Relaxed structures: amorphous Hf0.5Sn0.5O1.22N0.52 on GaN

The learned potential PET-MAD made the insulator by melting and quenching. DFT then relaxed each cell, the stacks only partly.

A periodic stack with two interfaces, and hydrogen caps where the channel is cut (Ga120H18Hf21N144O57Sn21), relaxed in r2SCAN:
381
Lattice="9.5674 5.5237 0 -9.5674 5.5237 0 0 0 47.1388" pbc="T T T"
Ga -1.594 8.313 0.029
Ga 0.022 0.022 0.102
Ga -1.599 2.749 0.108
Ga 3.193 5.555 0.075
Ga 6.377 5.566 0.058
Ga 1.613 8.332 0.088
N 3.193 1.889 0.622
N -1.576 4.631 0.615
N 1.611 4.602 0.644
N -4.793 4.652 0.639
N -3.177 7.383 0.627
N 0.009 1.848 0.693
N -3.214 1.889 0.685
N 4.783 4.628 0.664
N 7.98 4.628 0.653
N -7.933 4.651 0.654
N 0.003 7.398 0.655
N 3.192 7.403 0.678
Ga 0.005 1.846 2.625
Ga 3.193 1.848 2.569
Ga -3.199 1.851 2.609
Ga -7.958 4.612 2.606
Ga -4.785 4.609 2.578
Ga -1.595 4.614 2.577
Ga 1.596 4.6 2.594
Ga 4.782 4.599 2.597
Ga 7.97 4.604 2.607
Ga -3.192 7.365 2.576
Ga -0.003 7.366 2.599
Ga 3.196 7.373 2.608
N 0 0 3.237
N -4.784 2.762 3.237
N -1.595 2.762 3.237
N 1.595 2.762 3.237
N 4.784 2.762 3.237
N -6.378 5.524 3.237
N -3.189 5.524 3.237
N 0 5.524 3.237
N 3.189 5.524 3.237
N 6.378 5.524 3.237
N -1.595 8.286 3.237
N 1.595 8.286 3.237
Ga 0 0 5.194
Ga -4.784 2.762 5.194
Ga -1.595 2.762 5.194
Ga 1.595 2.762 5.194
Ga 4.784 2.762 5.194
Ga -6.378 5.524 5.194
Ga -3.189 5.524 5.194
Ga 0 5.524 5.194
Ga 3.189 5.524 5.194
Ga 6.378 5.524 5.194
Ga -1.595 8.286 5.194
Ga 1.595 8.286 5.194
N -3.189 1.841 5.835
N 0 1.841 5.835
N 3.189 1.841 5.835
N -7.973 4.603 5.835
N -4.784 4.603 5.835
N -1.595 4.603 5.835
N 1.595 4.603 5.835
N 4.784 4.603 5.835
N 7.973 4.603 5.835
N -3.189 7.365 5.835
N 0 7.365 5.835
N 3.189 7.365 5.835
Ga -3.189 1.841 7.791
Ga 0 1.841 7.791
Ga 3.189 1.841 7.791
Ga -7.973 4.603 7.791
Ga -4.784 4.603 7.791
Ga -1.595 4.603 7.791
Ga 1.595 4.603 7.791
Ga 4.784 4.603 7.791
Ga 7.973 4.603 7.791
Ga -3.189 7.365 7.791
Ga 0 7.365 7.791
Ga 3.189 7.365 7.791
N 0 0 8.432
N -4.784 2.762 8.432
N -1.595 2.762 8.432
N 1.595 2.762 8.432
N 4.784 2.762 8.432
N -6.378 5.524 8.432
N -3.189 5.524 8.432
N 0 5.524 8.432
N 3.189 5.524 8.432
N 6.378 5.524 8.432
N -1.595 8.286 8.432
N 1.595 8.286 8.432
Ga 0 0 10.389
Ga -4.784 2.762 10.389
Ga -1.595 2.762 10.389
Ga 1.595 2.762 10.389
Ga 4.784 2.762 10.389
Ga -6.378 5.524 10.389
Ga -3.189 5.524 10.389
Ga 0 5.524 10.389
Ga 3.189 5.524 10.389
Ga 6.378 5.524 10.389
Ga -1.595 8.286 10.389
Ga 1.595 8.286 10.389
N -3.189 1.841 11.029
N 0 1.841 11.029
N 3.189 1.841 11.029
N -7.973 4.603 11.029
N -4.784 4.603 11.029
N -1.595 4.603 11.029
N 1.595 4.603 11.029
N 4.784 4.603 11.029
N 7.973 4.603 11.029
N -3.189 7.365 11.029
N 0 7.365 11.029
N 3.189 7.365 11.029
H -3.189 1.841 12.049
H 0 1.841 12.049
H 3.189 1.841 12.049
H -7.973 4.603 12.049
H -1.595 4.603 12.049
H 4.784 4.603 12.049
H -3.189 7.365 12.049
H 0 7.365 12.049
H 3.189 7.365 12.049
H -3.189 1.841 16.009
H 0 1.841 16.009
H 3.189 1.841 16.009
H -7.973 4.603 16.009
H -1.595 4.603 16.009
H 4.784 4.603 16.009
H -3.189 7.365 16.009
H 0 7.365 16.009
H 3.189 7.365 16.009
N -3.189 1.841 17.029
N 0 1.841 17.029
N 3.189 1.841 17.029
N -7.973 4.603 17.029
N -4.784 4.603 17.029
N -1.595 4.603 17.029
N 1.595 4.603 17.029
N 4.784 4.603 17.029
N 7.973 4.603 17.029
N -3.189 7.365 17.029
N 0 7.365 17.029
N 3.189 7.365 17.029
Ga 0 0 17.669
Ga -4.784 2.762 17.669
Ga -1.595 2.762 17.669
Ga 1.595 2.762 17.669
Ga 4.784 2.762 17.669
Ga -6.378 5.524 17.669
Ga -3.189 5.524 17.669
Ga 0 5.524 17.669
Ga 3.189 5.524 17.669
Ga 6.378 5.524 17.669
Ga -1.595 8.286 17.669
Ga 1.595 8.286 17.669
N 0 0 19.626
N -4.784 2.762 19.626
N -1.595 2.762 19.626
N 1.595 2.762 19.626
N 4.784 2.762 19.626
N -6.378 5.524 19.626
N -3.189 5.524 19.626
N 0 5.524 19.626
N 3.189 5.524 19.626
N 6.378 5.524 19.626
N -1.595 8.286 19.626
N 1.595 8.286 19.626
Ga -3.189 1.841 20.266
Ga 0 1.841 20.266
Ga 3.189 1.841 20.266
Ga -7.973 4.603 20.266
Ga -4.784 4.603 20.266
Ga -1.595 4.603 20.266
Ga 1.595 4.603 20.266
Ga 4.784 4.603 20.266
Ga 7.973 4.603 20.266
Ga -3.189 7.365 20.266
Ga 0 7.365 20.266
Ga 3.189 7.365 20.266
N -3.189 1.841 22.223
N 0 1.841 22.223
N 3.189 1.841 22.223
N -7.973 4.603 22.223
N -4.784 4.603 22.223
N -1.595 4.603 22.223
N 1.595 4.603 22.223
N 4.784 4.603 22.223
N 7.973 4.603 22.223
N -3.189 7.365 22.223
N 0 7.365 22.223
N 3.189 7.365 22.223
Ga 0 0 22.863
Ga -4.784 2.762 22.863
Ga -1.595 2.762 22.863
Ga 1.595 2.762 22.863
Ga 4.784 2.762 22.863
Ga -6.378 5.524 22.863
Ga -3.189 5.524 22.863
Ga 0 5.524 22.863
Ga 3.189 5.524 22.863
Ga 6.378 5.524 22.863
Ga -1.595 8.286 22.863
Ga 1.595 8.286 22.863
N 0 0 24.82
N -4.784 2.762 24.82
N -1.595 2.762 24.82
N 1.595 2.762 24.82
N 4.784 2.762 24.82
N -6.378 5.524 24.82
N -3.189 5.524 24.82
N 0 5.524 24.82
N 3.189 5.524 24.82
N 6.378 5.524 24.82
N -1.595 8.286 24.82
N 1.595 8.286 24.82
Ga -3.194 7.362 25.446
Ga 0.002 7.366 25.445
Ga 6.378 7.363 25.444
Ga 0.01 1.841 25.475
Ga 3.181 1.842 25.485
Ga -4.789 4.606 25.451
Ga -1.593 4.603 25.454
Ga 1.595 4.587 25.476
Ga 4.782 4.593 25.462
Ga 3.187 7.365 25.463
Ga -1.589 10.124 25.463
Ga 1.588 10.125 25.46
N 0.015 1.82 27.411
N -4.803 4.588 27.378
N -1.581 4.586 27.403
N 1.593 4.555 27.424
N 4.783 4.559 27.42
N -6.397 7.336 27.436
N -3.201 7.329 27.37
N 6.375 7.328 27.389
N 0.002 7.358 27.379
N 3.183 7.357 27.416
N -1.595 10.1 27.422
N 1.555 10.096 27.408
Ga -1.594 2.73 28.009
Ga -6.418 5.479 28.042
Ga -3.186 5.495 28
Ga 0.018 5.532 27.992
Ga 3.171 5.506 28.035
Ga 6.374 5.487 27.981
Ga -1.627 8.24 28.027
Ga 1.579 8.261 28.024
Ga 4.799 8.271 28.01
Ga -4.778 8.222 28.062
Ga -0.012 11.033 28.062
Ga 1.605 2.723 28.18
O -4.692 2.831 29.846
O -3.288 5.418 29.837
O 3.269 5.5 29.848
O -1.57 8.002 29.813
O -0.081 0.096 29.941
N -1.618 2.715 29.91
N -6.574 5.404 29.948
O 6.386 5.375 29.91
O 0.16 5.634 29.856
O 1.544 8.241 29.932
N -4.71 8.176 29.98
N 1.501 2.609 30.125
Sn 4.682 4.506 30.676
Sn 0.03 3.836 30.757
Sn -4.868 6.347 30.793
Sn 7.856 6.398 30.917
Hf -0.122 7.56 30.948
Sn 3.247 8.975 30.914
Sn -3.067 3.671 31.15
Hf -8.026 6.384 31.208
N -4.7 4.618 31.965
O -0.423 9.201 32.023
N -1.383 4.533 32.056
O 3.446 7.418 32.121
O -0.198 1.151 32.395
N -2.938 1.783 32.379
O -7.501 4.394 32.452
O -6.376 6.871 32.462
O 4.56 4.81 32.619
O 0.112 6.955 32.999
O 1.401 4.181 33.074
Hf 4.771 6.953 33.461
Hf -0.279 5.034 33.648
Hf -5.73 5.14 33.675
Hf 0.646 9.026 33.66
Sn 3.229 3.75 33.828
Hf -1.375 1.391 34.107
O -5.267 3.194 34.423
O -0.737 10.241 34.609
O -1.232 3.327 34.696
O -4.426 6.142 34.664
O 6.363 6.226 34.766
O -7.275 4.876 35.029
N 3.54 5.618 35.037
O 1.594 7.81 35.103
O 0.312 1.527 35.453
O -0.015 5.353 35.674
N -3.248 8.804 35.876
Sn 5.191 5.086 36.215
Sn 1.791 6.048 36.224
Hf 3.152 8.771 36.222
Sn -4.184 7.05 36.379
Sn -1.547 9.829 36.412
Sn -0.106 3.265 36.578
Hf -7.73 6.179 36.657
N -6.086 7.445 36.944
O -4.714 2.723 37.122
O 1.616 4.31 37.248
O 0.166 9.964 37.339
O -3.212 5.684 37.393
N 6.847 5.682 37.399
O -6.862 4.614 37.599
O 2.07 7.507 37.587
N 1.018 1.936 38.037
N -1.526 2.921 38.008
Sn -3.357 3.819 38.04
N 4.218 4.734 38.019
Hf 2.778 3.172 38.568
Hf 1.206 9.002 38.875
Sn -0.573 1.313 39.21
Sn 5.647 5.669 39.16
O -0.15 7.932 39.791
O -8.913 5.21 39.921
N -3.623 3.694 40.018
N 7.348 6.078 40.244
O -6.095 7.116 40.178
O 2.706 9.386 40.154
O 2.375 4.356 40.297
O 4.26 6.761 40.384
O 5.177 4.047 40.614
O -2.752 6.269 40.567
O 0.631 2.046 40.679
O -0.303 5.098 41.036
Sn -5.247 3.169 41.099
Hf -7.377 5.81 41.126
Hf -4.188 7.512 41.116
Hf -2.291 4.404 41.435
Hf -0.871 7.143 41.445
Hf 3.717 5.179 41.627
Hf 0.945 3.628 41.694
Sn 7.182 4.897 41.881
N -2.455 8.426 42.217
O -6.223 4.487 42.418
O -3.776 3.581 42.642
O 5.501 5.635 42.694
O 1.647 1.222 42.901
N -0.745 3.242 42.915
O 2.678 3.845 42.868
O -1.961 5.871 42.928
O 3.118 6.678 42.907
N -4.809 6.855 42.884
N 0.399 7.846 42.919
O 8.721 5.38 43.085
Sn -0.092 1.618 44.12
Hf -4.937 4.611 44.123
Hf -3.152 7.438 44.145
Hf 3.242 2.162 44.154
Sn 1.534 6.686 44.248
Sn -0.097 9.316 44.247
Hf 4.815 6.578 44.416
Sn -1.41 4.541 44.453
N -4.902 2.918 45.206
N -3.166 5.492 45.162
N 0.178 5.518 45.229
O -6.226 5.767 45.217
N -4.699 8.291 45.198
O 1.491 2.489 45.269
O -1.622 8.43 45.261
O -1.411 2.68 45.405
O -9.443 5.496 45.368
O 6.209 5.738 45.407
O 3.164 5.844 45.359
O 1.441 8.41 45.366
Ga -4.796 2.821 47.095
Ga 1.571 2.767 47.129
Ga 4.805 2.814 47.072
Ga -3.198 5.539 47.09
Ga -6.361 5.59 47.095
Ga 0.046 5.556 47.118

A periodic stack with two interfaces, and hydrogen caps where the channel is cut (Ga120H18Hf21N144O57Sn21), relaxed in r2SCAN:
381
Lattice="9.5674 5.5237 0 -9.5674 5.5237 0 0 0 46.6796" pbc="T T T"
Ga 1.593 8.272 0.02
Ga 4.75 2.745 0.089
Ga -3.225 5.486 0.11
Ga -0.002 5.518 0.05
Ga 4.755 8.275 0.076
N 0.016 1.844 0.617
N 1.587 4.592 0.643
N 3.169 7.331 0.638
N -0.013 7.368 0.619
N 6.367 7.355 0.635
N -1.569 10.103 0.594
N 1.581 10.117 0.61
N 3.154 1.831 0.661
N -4.832 4.595 0.689
N -1.598 4.592 0.656
N 4.809 4.591 0.667
N -3.199 7.348 0.657
Ga -3.187 1.839 2.586
Ga 0.008 1.843 2.565
Ga 3.175 1.837 2.59
Ga -7.976 4.608 2.567
Ga -4.8 4.606 2.612
Ga -1.593 4.597 2.602
Ga 1.597 4.594 2.583
Ga 4.79 4.606 2.599
Ga -3.189 7.367 2.606
Ga -0.002 7.368 2.588
Ga 3.184 7.357 2.595
Ga -1.586 10.126 2.562
N 0 0 3.237
N -4.784 2.762 3.237
N -1.595 2.762 3.237
N 1.595 2.762 3.237
N 4.784 2.762 3.237
N -6.378 5.524 3.237
N -3.189 5.524 3.237
N 0 5.524 3.237
N 3.189 5.524 3.237
N 6.378 5.524 3.237
N -1.595 8.286 3.237
N 1.595 8.286 3.237
Ga 0 0 5.194
Ga -4.784 2.762 5.194
Ga -1.595 2.762 5.194
Ga 1.595 2.762 5.194
Ga 4.784 2.762 5.194
Ga -6.378 5.524 5.194
Ga -3.189 5.524 5.194
Ga 0 5.524 5.194
Ga 3.189 5.524 5.194
Ga 6.378 5.524 5.194
Ga -1.595 8.286 5.194
Ga 1.595 8.286 5.194
N -3.189 1.841 5.834
N 0 1.841 5.834
N 3.189 1.841 5.834
N -7.973 4.603 5.834
N -4.784 4.603 5.834
N -1.595 4.603 5.834
N 1.595 4.603 5.834
N 4.784 4.603 5.834
N 7.973 4.603 5.834
N -3.189 7.365 5.834
N 0 7.365 5.834
N 3.189 7.365 5.834
Ga -3.189 1.841 7.792
Ga 0 1.841 7.792
Ga 3.189 1.841 7.792
Ga -7.973 4.603 7.792
Ga -4.784 4.603 7.792
Ga -1.595 4.603 7.792
Ga 1.595 4.603 7.792
Ga 4.784 4.603 7.792
Ga 7.973 4.603 7.792
Ga -3.189 7.365 7.792
Ga 0 7.365 7.792
Ga 3.189 7.365 7.792
N 0 0 8.432
N -4.784 2.762 8.432
N -1.595 2.762 8.432
N 1.595 2.762 8.432
N 4.784 2.762 8.432
N -6.378 5.524 8.432
N -3.189 5.524 8.432
N 0 5.524 8.432
N 3.189 5.524 8.432
N 6.378 5.524 8.432
N -1.595 8.286 8.432
N 1.595 8.286 8.432
Ga 0 0 10.389
Ga -4.784 2.762 10.389
Ga -1.595 2.762 10.389
Ga 1.595 2.762 10.389
Ga 4.784 2.762 10.389
Ga -6.378 5.524 10.389
Ga -3.189 5.524 10.389
Ga 0 5.524 10.389
Ga 3.189 5.524 10.389
Ga 6.378 5.524 10.389
Ga -1.595 8.286 10.389
Ga 1.595 8.286 10.389
N -3.189 1.841 11.029
N 0 1.841 11.029
N 3.189 1.841 11.029
N -7.973 4.603 11.029
N -4.784 4.603 11.029
N -1.595 4.603 11.029
N 1.595 4.603 11.029
N 4.784 4.603 11.029
N 7.973 4.603 11.029
N -3.189 7.365 11.029
N 0 7.365 11.029
N 3.189 7.365 11.029
H -3.189 1.841 12.049
H 0 1.841 12.049
H 3.189 1.841 12.049
H -7.973 4.603 12.049
H -1.595 4.603 12.049
H 4.784 4.603 12.049
H -3.189 7.365 12.049
H 0 7.365 12.049
H 3.189 7.365 12.049
H -3.189 1.841 16.009
H 0 1.841 16.009
H 3.189 1.841 16.009
H -7.973 4.603 16.009
H -1.595 4.603 16.009
H 4.784 4.603 16.009
H -3.189 7.365 16.009
H 0 7.365 16.009
H 3.189 7.365 16.009
N -3.189 1.841 17.029
N 0 1.841 17.029
N 3.189 1.841 17.029
N -7.973 4.603 17.029
N -4.784 4.603 17.029
N -1.595 4.603 17.029
N 1.595 4.603 17.029
N 4.784 4.603 17.029
N 7.973 4.603 17.029
N -3.189 7.365 17.029
N 0 7.365 17.029
N 3.189 7.365 17.029
Ga 0 0 17.669
Ga -4.784 2.762 17.669
Ga -1.595 2.762 17.669
Ga 1.595 2.762 17.669
Ga 4.784 2.762 17.669
Ga -6.378 5.524 17.669
Ga -3.189 5.524 17.669
Ga 0 5.524 17.669
Ga 3.189 5.524 17.669
Ga 6.378 5.524 17.669
Ga -1.595 8.286 17.669
Ga 1.595 8.286 17.669
N 0 0 19.626
N -4.784 2.762 19.626
N -1.595 2.762 19.626
N 1.595 2.762 19.626
N 4.784 2.762 19.626
N -6.378 5.524 19.626
N -3.189 5.524 19.626
N 0 5.524 19.626
N 3.189 5.524 19.626
N 6.378 5.524 19.626
N -1.595 8.286 19.626
N 1.595 8.286 19.626
Ga -3.189 1.841 20.266
Ga 0 1.841 20.266
Ga 3.189 1.841 20.266
Ga -7.973 4.603 20.266
Ga -4.784 4.603 20.266
Ga -1.595 4.603 20.266
Ga 1.595 4.603 20.266
Ga 4.784 4.603 20.266
Ga 7.973 4.603 20.266
Ga -3.189 7.365 20.266
Ga 0 7.365 20.266
Ga 3.189 7.365 20.266
N -3.189 1.841 22.223
N 0 1.841 22.223
N 3.189 1.841 22.223
N -7.973 4.603 22.223
N -4.784 4.603 22.223
N -1.595 4.603 22.223
N 1.595 4.603 22.223
N 4.784 4.603 22.223
N 7.973 4.603 22.223
N -3.189 7.365 22.223
N 0 7.365 22.223
N 3.189 7.365 22.223
Ga 0 0 22.863
Ga -4.784 2.762 22.863
Ga -1.595 2.762 22.863
Ga 1.595 2.762 22.863
Ga 4.784 2.762 22.863
Ga -6.378 5.524 22.863
Ga -3.189 5.524 22.863
Ga 0 5.524 22.863
Ga 3.189 5.524 22.863
Ga 6.378 5.524 22.863
Ga -1.595 8.286 22.863
Ga 1.595 8.286 22.863
N 0 0 24.82
N -4.784 2.762 24.82
N -1.595 2.762 24.82
N 1.595 2.762 24.82
N 4.784 2.762 24.82
N -6.378 5.524 24.82
N -3.189 5.524 24.82
N 0 5.524 24.82
N 3.189 5.524 24.82
N 6.378 5.524 24.82
N -1.595 8.286 24.82
N 1.595 8.286 24.82
Ga 3.187 7.365 25.427
Ga 6.376 7.364 25.421
Ga 0.012 1.846 25.459
Ga 3.186 1.852 25.525
Ga -7.96 4.611 25.472
Ga -4.789 4.615 25.456
Ga -1.593 4.612 25.458
Ga 1.586 4.597 25.496
Ga 4.784 4.592 25.46
Ga -3.187 7.363 25.489
Ga -0.001 7.369 25.46
Ga -1.591 10.126 25.457
N -3.202 1.857 27.344
N 0.024 1.854 27.404
N -7.929 4.631 27.43
N -4.801 4.633 27.386
N -1.565 4.617 27.403
N 4.788 4.582 27.409
N 7.988 4.618 27.402
N -3.16 7.358 27.444
N 0.012 7.397 27.415
N 3.188 7.362 27.357
N 3.182 1.896 27.536
N 1.576 4.618 27.482
Ga -4.799 2.783 27.93
Ga -1.595 2.76 27.936
Ga 0.015 0.01 28.003
Ga 3.217 5.537 27.981
Ga 6.376 5.557 27.996
Ga 1.622 8.297 28.005
Ga -3.177 5.49 28.098
Ga -6.338 5.563 28.139
Ga -0.028 5.577 28.076
Ga -4.733 8.292 28.137
Ga -1.571 8.309 28.063
Ga 1.543 2.782 28.226
O -1.737 2.52 29.759
O 6.316 5.377 29.79
O -9.321 5.617 29.84
O 3.143 5.632 29.846
O 4.749 8.193 29.773
O 1.811 8.389 29.847
N -3.239 5.16 29.922
O -1.456 8.391 29.939
O -6.248 5.654 30.042
O 0.014 5.85 29.973
O -4.375 8.162 30.008
N 1.19 2.931 30.176
Sn 1.566 4.784 30.816
Hf -3.242 3.334 30.931
Sn -0.325 1.667 31.003
Hf 6.642 3.911 30.963
Hf -7.74 4.557 30.99
Hf -4.34 6.361 31.107
Sn 3.407 7.383 31.097
Hf -0.607 7.203 31.502
O 3.157 9.15 32.025
O 8.029 5.34 32.066
N 1.913 6.335 32.093
O 5.241 7.298 32.071
N -2.708 7.458 32.198
O 0.276 8.887 32.168
O 1.068 0.691 32.254
O -1.77 2.474 32.271
O -3.658 4.693 32.424
O 5.671 4.485 32.746
O -5.459 7.099 32.79
N -0.528 5.876 33.199
Hf 6.585 6.401 33.176
Sn -0.218 10.242 33.643
Hf -2.32 5.163 33.828
Sn -7.154 6.753 33.76
Hf -3.729 8.274 33.833
Sn 1.31 6.135 34.05
N -7.828 4.96 34.44
O -1.054 0.982 34.525
O 1.502 2.849 34.452
N -1.922 9.33 34.707
O 2.881 5.444 35.041
O -3.289 6.476 34.963
O 5.792 6.487 35.013
O -1.789 3.798 35.067
O 0.825 7.816 35.083
O 4.269 2.57 35.258
Hf -0.288 2.738 35.784
Sn 7.579 5.618 36.226
Sn -0.889 8.242 36.182
Sn 2.188 9.469 36.151
Hf 2.715 3.346 36.363
Sn 4.257 6.423 36.448
O 0.752 4.392 36.574
O 1.465 1.8 36.803
Sn -4.431 6.619 36.767
N -0.093 10.051 36.852
N -5.577 4.87 36.99
O -2.61 7.71 37.206
N -1.233 1.759 37.322
N 2.897 7.816 37.261
N 3.302 4.966 37.601
N 5.999 5.697 37.578
O -0.123 7.153 37.696
Hf 1.388 5.808 37.888
N 4.044 2.335 37.973
Hf 0.625 0.54 38.219
Sn 5.059 4.074 38.547
Hf -5.932 3.968 38.883
Hf -2.433 1.663 39.089
O -2.284 5.68 39.191
Hf -1.56 7.469 39.194
N -7.845 4.691 39.312
O 1.486 1.989 39.699
N -4.131 3.046 39.653
N 0.993 4.985 39.66
O 8.775 5.934 39.701
N -2.931 8.833 39.708
O -5.092 5.597 40.014
O -1.491 3.193 40.096
Sn -6.063 7.383 40.179
O 5.934 6.027 40.283
N 4.037 3.857 40.371
O 3.028 7.274 40.445
O -0.217 8.208 40.477
Hf -3.132 4.696 40.581
Hf 0.364 3.241 40.732
Sn 2.648 5.334 40.839
Hf 0.268 10.013 40.886
Hf 6.172 4.321 41.342
Sn 4.829 7.404 41.368
O 8.03 4.854 42.129
O 2.991 1.903 42.214
N -2.619 6.049 42.242
O 1.493 4.336 42.294
O 4.129 5.604 42.316
O -5.114 3.64 42.43
O 0.024 1.995 42.473
O -8.028 4.689 42.483
N -2.113 4.705 42.504
O -3.103 1.892 42.6
O 5.449 3.155 42.754
Sn 1.702 1.04 43.6
Hf 3.538 3.801 43.6
Hf 7.901 6.273 43.64
Sn -0.013 7.281 43.606
Sn -3.305 3.581 43.847
Sn -0.024 3.795 43.825
Sn 2.99 9.302 43.829
Sn -3.411 7.128 43.852
N 1.693 2.875 44.647
O 0.011 0.258 44.733
N -6.482 5.544 44.724
N -1.615 2.759 44.755
O 0.029 5.565 44.847
O -1.716 7.91 44.782
O 1.589 8.174 44.789
O -4.934 2.897 44.898
O 3.367 5.167 44.907
O -3.399 5.394 44.944
O 6.646 5.51 44.852
O -4.89 8.085 44.935
Ga 0.013 0.014 46.611
Ga 1.616 2.769 46.582
Ga -6.386 5.543 46.606
Ga -1.592 2.743 46.664
Ga 3.2 5.484 46.675
Ga 6.379 5.504 46.652
Ga -1.625 8.259 46.655
